Relaxed structures: I41/amd Sn(100) on C2/m Ga2O3(100)

1 cell of Sn(100) on 1 of Ga2O3(100), with [001] along [010]; the film is strained by −0.5% and −4.6% in the plane and +1.7% along its normal. The learned potential PET-MAD placed the film on the substrate, for up to three pairs of terminations. DFT then relaxed up to 6 Å on each side of the interface, with the rest of the substrate held and the rest of the film rigid, and the same atoms of each slab alone.

The strained slab of I41/amd Sn(100) alone (Sn8), relaxed in r2SCAN+rVV10:
8
Lattice="3.0397 0 0 0 5.807 0 0 0 22.4" pbc="T T F"
Sn 0.368 0.015 6.744
Sn 2.663 2.918 6.741
Sn 0.523 0.018 9.66
Sn 2.522 2.922 9.658
Sn 0.414 0.023 12.679
Sn 2.651 2.923 12.679
Sn 1.09 0.024 15.62
Sn 1.964 2.929 15.621
